Relaxed structures: P63/mmc Cr2AlC(0001) on Cmcm ZrGe2(021)

9 cells of Cr2AlC(0001) on 2 of ZrGe2(021), with [5-4-10] along [100]; the film is strained by +3.4% and +0.1% in the plane and −1.5% along its normal. The learned potential PET-MAD placed the film on the substrate, for up to three pairs of terminations. DFT then relaxed up to 6 Å on each side of the interface, with the rest of the substrate held and the rest of the film rigid, and the same atoms of each slab alone.

The interface (18 Al, 18 C, 36 Cr, 32 Ge and 16 Zr atoms), relaxed in r2SCAN+rVV10:
120
Lattice="-7.62 0 0 1.905 -8.4493 0 0 0 38.4" pbc="T T F"
Ge -3.809 -3.385 6.861
Ge 0.001 -3.385 6.861
Ge -3.806 -7.29 7.178
Ge 0.004 -7.29 7.178
Zr -5.715 -1.574 8.004
Zr -1.905 -1.574 8.004
Zr -5.717 -5.183 8.183
Zr -1.907 -5.183 8.183
Ge -5.711 -8.003 8.76
Ge -1.901 -8.003 8.76
Ge -3.811 -3.15 9.333
Ge -0.001 -3.15 9.333
Ge -3.812 -5.571 10.15
Ge -0.002 -5.571 10.15
Ge -5.715 -0.462 10.609
Ge -1.905 -0.462 10.609
Zr -5.716 -3.252 11.359
Zr -1.906 -3.252 11.359
Zr -5.717 -6.968 11.597
Zr -1.907 -6.968 11.597
Ge -3.81 -1.297 12.285
Ge 0 -1.297 12.285
Ge -3.81 -4.735 12.676
Ge 0 -4.735 12.676
Ge -3.81 -7.138 13.582
Ge 0 -7.138 13.582
Ge -5.715 -2.126 13.974
Ge -1.905 -2.126 13.974
Zr -5.714 -4.919 14.708
Zr -1.904 -4.936 14.692
Zr -3.821 -0.166 14.928
Zr -0.016 -0.167 14.927
Ge -3.794 -2.979 15.649
Ge -0.004 -2.983 15.67
Ge -3.816 -6.399 16.09
Ge 0.005 -6.402 16.09
Ge -5.745 -0.402 16.867
Ge -1.911 -0.42 16.893
Ge -5.72 -3.816 17.414
Ge -1.89 -3.818 17.367
Zr -5.703 -6.57 18.142
Zr -1.901 -6.604 18.088
Zr -3.868 -1.841 18.318
Zr -0.052 -1.85 18.37
Ge 0.045 -4.681 19.058
Ge -3.708 -4.531 19.122
Ge -3.811 -8.431 19.261
Ge -0.059 -8.278 19.258
Cr -1.97 -8.397 20.969
Cr 0.122 -6.486 20.975
Cr -5.401 -4.681 21.032
Cr -3.308 -2.825 21.02
Cr -6.036 -1.733 21.031
Cr -4.791 -7.436 21.137
Cr -2.643 -5.559 21.064
Cr -0.482 -3.656 21.125
Cr -1.13 -0.92 21.125
C -1.493 -6.832 22.027
C -4.906 -3.063 22.013
C 1.225 -7.761 22.107
C -4.261 -5.877 22.088
C 0.608 -4.933 22.105
C -2.143 -4.019 22.069
C 0.004 -2.126 22.135
C -2.78 -1.22 22.051
C -5.526 -0.249 22.122
Cr -0.403 -8.069 23.119
Cr -3.105 -7.138 23.128
Cr -5.917 -6.184 23.144
Cr -1.015 -5.277 23.122
Cr -3.783 -4.319 23.137
Cr -6.474 -3.367 23.129
Cr -1.685 -2.458 23.147
Cr -4.387 -1.505 23.104
Cr -7.156 -0.559 23.177
Al -2.017 -8.37 25.195
Al -4.76 -7.416 25.206
Al 0.086 -6.497 25.2
Al -2.646 -5.544 25.2
Al -5.403 -4.613 25.206
Al -0.524 -3.678 25.197
Al -3.299 -2.734 25.202
Al -6.024 -1.796 25.205
Al -1.184 -0.853 25.204
Cr -0.384 -8.076 27.261
Cr -3.135 -7.138 27.261
Cr -5.887 -6.199 27.261
Cr -1.019 -5.26 27.261
Cr -3.77 -4.321 27.261
Cr -6.522 -3.382 27.261
Cr -1.653 -2.444 27.261
Cr -4.405 -1.505 27.261
Cr -7.157 -0.566 27.261
C 1.241 -7.769 28.324
C -1.511 -6.831 28.324
C -4.263 -5.892 28.324
C 0.606 -4.953 28.324
C -2.146 -4.014 28.324
C -4.898 -3.075 28.324
C -0.029 -2.136 28.324
C -2.781 -1.198 28.324
C -5.533 -0.259 28.324
Cr -2.002 -8.4 29.361
Cr -4.754 -7.461 29.361
Cr 0.115 -6.522 29.361
Cr -2.637 -5.584 29.361
Cr -5.389 -4.645 29.361
Cr -0.52 -3.706 29.361
Cr -3.272 -2.767 29.361
Cr -6.024 -1.828 29.361
Cr -1.155 -0.889 29.361
Al -0.38 -8.083 31.51
Al -3.131 -7.144 31.51
Al -5.883 -6.205 31.51
Al -1.015 -5.266 31.51
Al -3.766 -4.328 31.51
Al -6.518 -3.389 31.51
Al -1.65 -2.45 31.51
Al -4.401 -1.511 31.51
Al -7.153 -0.572 31.51

The strained slab of P63/mmc Cr2AlC(0001) alone (18 Al, 18 C and 36 Cr atoms), relaxed in r2SCAN+rVV10:
72
Lattice="-7.62 0 0 1.905 -8.4493 0 0 0 24" pbc="T T F"
Cr -2.024 -8.424 6.79
Cr -4.775 -7.485 6.79
Cr 0.093 -6.547 6.79
Cr -2.659 -5.608 6.79
Cr -5.41 -4.669 6.79
Cr -0.542 -3.73 6.79
Cr -3.294 -2.791 6.79
Cr -6.045 -1.853 6.79
Cr -1.177 -0.914 6.79
C 1.221 -7.796 7.773
C -1.531 -6.858 7.773
C -4.282 -5.919 7.773
C 0.586 -4.98 7.773
C -2.166 -4.041 7.773
C -4.918 -3.102 7.773
C -0.049 -2.164 7.773
C -2.801 -1.225 7.773
C -5.552 -0.286 7.773
Cr -0.4 -8.117 8.849
Cr -3.152 -7.178 8.849
Cr -5.903 -6.239 8.849
Cr -1.035 -5.301 8.849
Cr -3.787 -4.362 8.849
Cr -6.538 -3.423 8.849
Cr -1.67 -2.484 8.849
Cr -4.422 -1.545 8.849
Cr -7.173 -0.606 8.849
Al -2.035 -8.403 10.921
Al -4.787 -7.465 10.921
Al 0.081 -6.526 10.921
Al -2.67 -5.587 10.921
Al -5.422 -4.648 10.921
Al -0.554 -3.709 10.921
Al -3.305 -2.771 10.921
Al -6.057 -1.832 10.921
Al -1.189 -0.893 10.921
Cr -0.403 -8.11 12.982
Cr -3.155 -7.171 12.982
Cr -5.906 -6.232 12.982
Cr -1.038 -5.293 12.982
Cr -3.79 -4.355 12.982
Cr -6.541 -3.416 12.982
Cr -1.673 -2.477 12.982
Cr -4.425 -1.538 12.982
Cr -7.176 -0.599 12.982
C 1.221 -7.803 14.046
C -1.53 -6.864 14.046
C -4.282 -5.925 14.046
C 0.586 -4.986 14.046
C -2.165 -4.048 14.046
C -4.917 -3.109 14.046
C -0.049 -2.17 14.046
C -2.8 -1.231 14.046
C -5.552 -0.292 14.046
Cr -2.021 -8.433 15.083
Cr -4.773 -7.495 15.083
Cr 0.095 -6.556 15.083
Cr -2.656 -5.617 15.083
Cr -5.408 -4.678 15.083
Cr -0.54 -3.739 15.083
Cr -3.292 -2.801 15.083
Cr -6.043 -1.862 15.083
Cr -1.175 -0.923 15.083
Al -0.399 -8.116 17.231
Al -3.151 -7.178 17.231
Al -5.903 -6.239 17.231
Al -1.034 -5.3 17.231
Al -3.786 -4.361 17.231
Al -6.538 -3.422 17.231
Al -1.669 -2.483 17.231
Al -4.421 -1.545 17.231
Al -7.173 -0.606 17.231

The interface (18 Al, 18 C, 36 Cr, 32 Ge and 16 Zr atoms), relaxed in r2SCAN+rVV10:
120
Lattice="-7.62 0 0 1.905 -8.4493 0 0 0 38.4" pbc="T T F"
Ge -3.809 -3.385 6.904
Ge 0.001 -3.385 6.904
Ge -3.806 -7.29 7.221
Ge 0.004 -7.29 7.221
Zr -5.715 -1.574 8.047
Zr -1.905 -1.574 8.047
Zr -5.717 -5.183 8.226
Zr -1.907 -5.183 8.226
Ge -5.711 -8.003 8.802
Ge -1.901 -8.003 8.802
Ge -3.811 -3.15 9.376
Ge -0.001 -3.15 9.376
Ge -3.812 -5.571 10.192
Ge -0.002 -5.571 10.192
Ge -5.715 -0.462 10.652
Ge -1.905 -0.462 10.652
Zr -5.716 -3.252 11.402
Zr -1.906 -3.252 11.402
Zr -5.717 -6.968 11.64
Zr -1.907 -6.968 11.64
Ge -3.81 -1.297 12.327
Ge 0 -1.297 12.327
Ge -3.81 -4.735 12.719
Ge 0 -4.735 12.719
Ge -3.81 -7.138 13.625
Ge 0 -7.138 13.625
Ge -5.715 -2.126 14.016
Ge -1.905 -2.126 14.016
Zr -5.718 -4.933 14.748
Zr -1.906 -4.93 14.748
Zr -3.819 -0.17 14.957
Zr -0.011 -0.17 14.968
Ge -3.81 -2.977 15.702
Ge -0.008 -2.981 15.694
Ge -3.814 -6.427 16.117
Ge -0.008 -6.417 16.11
Ge -5.724 -0.483 16.887
Ge -1.94 -0.452 16.905
Ge -5.735 -3.82 17.425
Ge -1.894 -3.796 17.433
Zr -5.741 -6.625 18.128
Zr -1.904 -6.58 18.115
Zr -3.835 -1.852 18.341
Zr -0.019 -1.813 18.311
Ge -3.82 -4.681 19.003
Ge 0.019 -4.659 19.07
Ge -0.018 -8.365 19.334
Ge -3.775 -8.316 19.27
Al -1.605 -4.781 21.145
Al 0.462 -2.844 21.096
Al -2.184 -1.853 21.122
Al -0.025 -0.074 21.142
Al -3.719 -6.565 21.158
Al 1.174 -5.668 21.181
Al -4.361 -3.701 21.218
Al -1.097 -7.427 21.302
Al -4.981 -1.012 21.289
Cr -2.608 -7.824 23.238
Cr -5.354 -6.888 23.181
Cr -0.486 -5.942 23.206
Cr -3.249 -5 23.182
Cr -5.997 -4.053 23.162
Cr -1.136 -3.128 23.156
Cr -3.862 -2.186 23.216
Cr -6.616 -1.244 23.221
Cr -1.76 -0.318 23.205
C 0.644 -7.193 24.239
C -4.87 -5.315 24.224
C 0.002 -4.369 24.224
C -2.743 -3.445 24.241
C -5.5 -2.5 24.249
C -0.633 -1.566 24.236
C -4.236 -8.131 24.26
C -2.117 -6.25 24.254
C -3.375 -0.616 24.267
Cr 1.761 -8.441 25.297
Cr -0.979 -7.498 25.307
Cr -3.749 -6.556 25.296
Cr 1.136 -5.621 25.283
Cr -1.621 -4.682 25.285
Cr -4.38 -3.752 25.289
Cr 0.489 -2.819 25.286
Cr -2.25 -1.881 25.296
Cr -4.999 -0.942 25.313
Al -2.617 -7.801 27.36
Al -5.369 -6.862 27.36
Al -0.5 -5.923 27.36
Al -3.252 -4.985 27.36
Al -6.003 -4.046 27.36
Al -1.135 -3.107 27.36
Al -3.887 -2.168 27.36
Al -6.638 -1.229 27.36
Al -1.77 -0.291 27.36
Cr 1.758 -8.438 29.439
Cr -0.994 -7.499 29.439
Cr -3.745 -6.56 29.439
Cr 1.123 -5.621 29.439
Cr -1.629 -4.682 29.439
Cr -4.38 -3.744 29.439
Cr 0.488 -2.805 29.439
Cr -2.264 -1.866 29.439
Cr -5.015 -0.927 29.439
C -4.235 -8.129 30.518
C 0.633 -7.19 30.518
C -2.118 -6.251 30.518
C -4.87 -5.312 30.518
C -0.002 -4.373 30.518
C -2.753 -3.435 30.518
C -5.505 -2.496 30.518
C -0.637 -1.557 30.518
C -3.389 -0.618 30.518
Cr -2.609 -7.822 31.491
Cr -5.361 -6.884 31.491
Cr -0.493 -5.945 31.491
Cr -3.244 -5.006 31.491
Cr -5.996 -4.067 31.491
Cr -1.127 -3.128 31.491
Cr -3.879 -2.19 31.491
Cr -6.631 -1.251 31.491
Cr -1.762 -0.312 31.491

The strained slab of P63/mmc Cr2AlC(0001) alone (18 Al, 18 C and 36 Cr atoms), relaxed in r2SCAN+rVV10:
72
Lattice="-7.62 0 0 1.905 -8.4493 0 0 0 24" pbc="T T F"
Al -0.994 -7.555 6.891
Al -3.747 -6.608 6.894
Al 1.116 -5.676 6.89
Al -1.634 -4.731 6.893
Al -4.388 -3.795 6.895
Al 0.477 -2.858 6.893
Al -2.268 -1.916 6.894
Al -5.014 -0.976 6.893
Al -0.147 -0.04 6.892
Cr -2.629 -7.848 8.936
Cr -5.382 -6.91 8.935
Cr -0.514 -5.971 8.936
Cr -3.265 -5.031 8.938
Cr -6.017 -4.094 8.936
Cr -1.149 -3.155 8.94
Cr -3.9 -2.217 8.938
Cr -6.651 -1.278 8.935
Cr -1.782 -0.34 8.937
C -4.253 -8.162 9.986
C 0.615 -7.223 9.987
C -2.137 -6.284 9.988
C -4.888 -5.345 9.988
C -0.02 -4.407 9.988
C -2.772 -3.467 9.99
C -5.523 -2.529 9.987
C -0.654 -1.59 9.988
C -3.406 -0.651 9.988
Cr -1.007 -7.538 11.037
Cr -3.759 -6.599 11.037
Cr 1.109 -5.66 11.037
Cr -1.642 -4.722 11.038
Cr -4.395 -3.782 11.038
Cr 0.475 -2.844 11.037
Cr -2.278 -1.904 11.039
Cr -5.029 -0.966 11.037
Cr -0.16 -0.027 11.036
Al -2.638 -7.832 13.099
Al -5.39 -6.893 13.099
Al -0.522 -5.954 13.099
Al -3.273 -5.016 13.099
Al -6.025 -4.077 13.099
Al -1.157 -3.138 13.099
Al -3.909 -2.199 13.099
Al -6.66 -1.26 13.099
Al -1.792 -0.321 13.099
Cr -1.015 -7.529 15.178
Cr -3.767 -6.591 15.178
Cr 1.101 -5.652 15.178
Cr -1.65 -4.713 15.178
Cr -4.402 -3.774 15.178
Cr 0.466 -2.836 15.178
Cr -2.285 -1.897 15.178
Cr -5.037 -0.958 15.178
Cr -0.169 -0.019 15.178
C -4.257 -8.159 16.257
C 0.612 -7.221 16.257
C -2.14 -6.282 16.257
C -4.892 -5.343 16.257
C -0.024 -4.404 16.257
C -2.775 -3.465 16.257
C -5.527 -2.527 16.257
C -0.659 -1.588 16.257
C -3.41 -0.649 16.257
Cr -2.631 -7.853 17.231
Cr -5.383 -6.914 17.231
Cr -0.514 -5.976 17.231
Cr -3.266 -5.037 17.231
Cr -6.018 -4.098 17.231
Cr -1.149 -3.159 17.231
Cr -3.901 -2.22 17.231
Cr -6.652 -1.282 17.231
Cr -1.784 -0.343 17.231
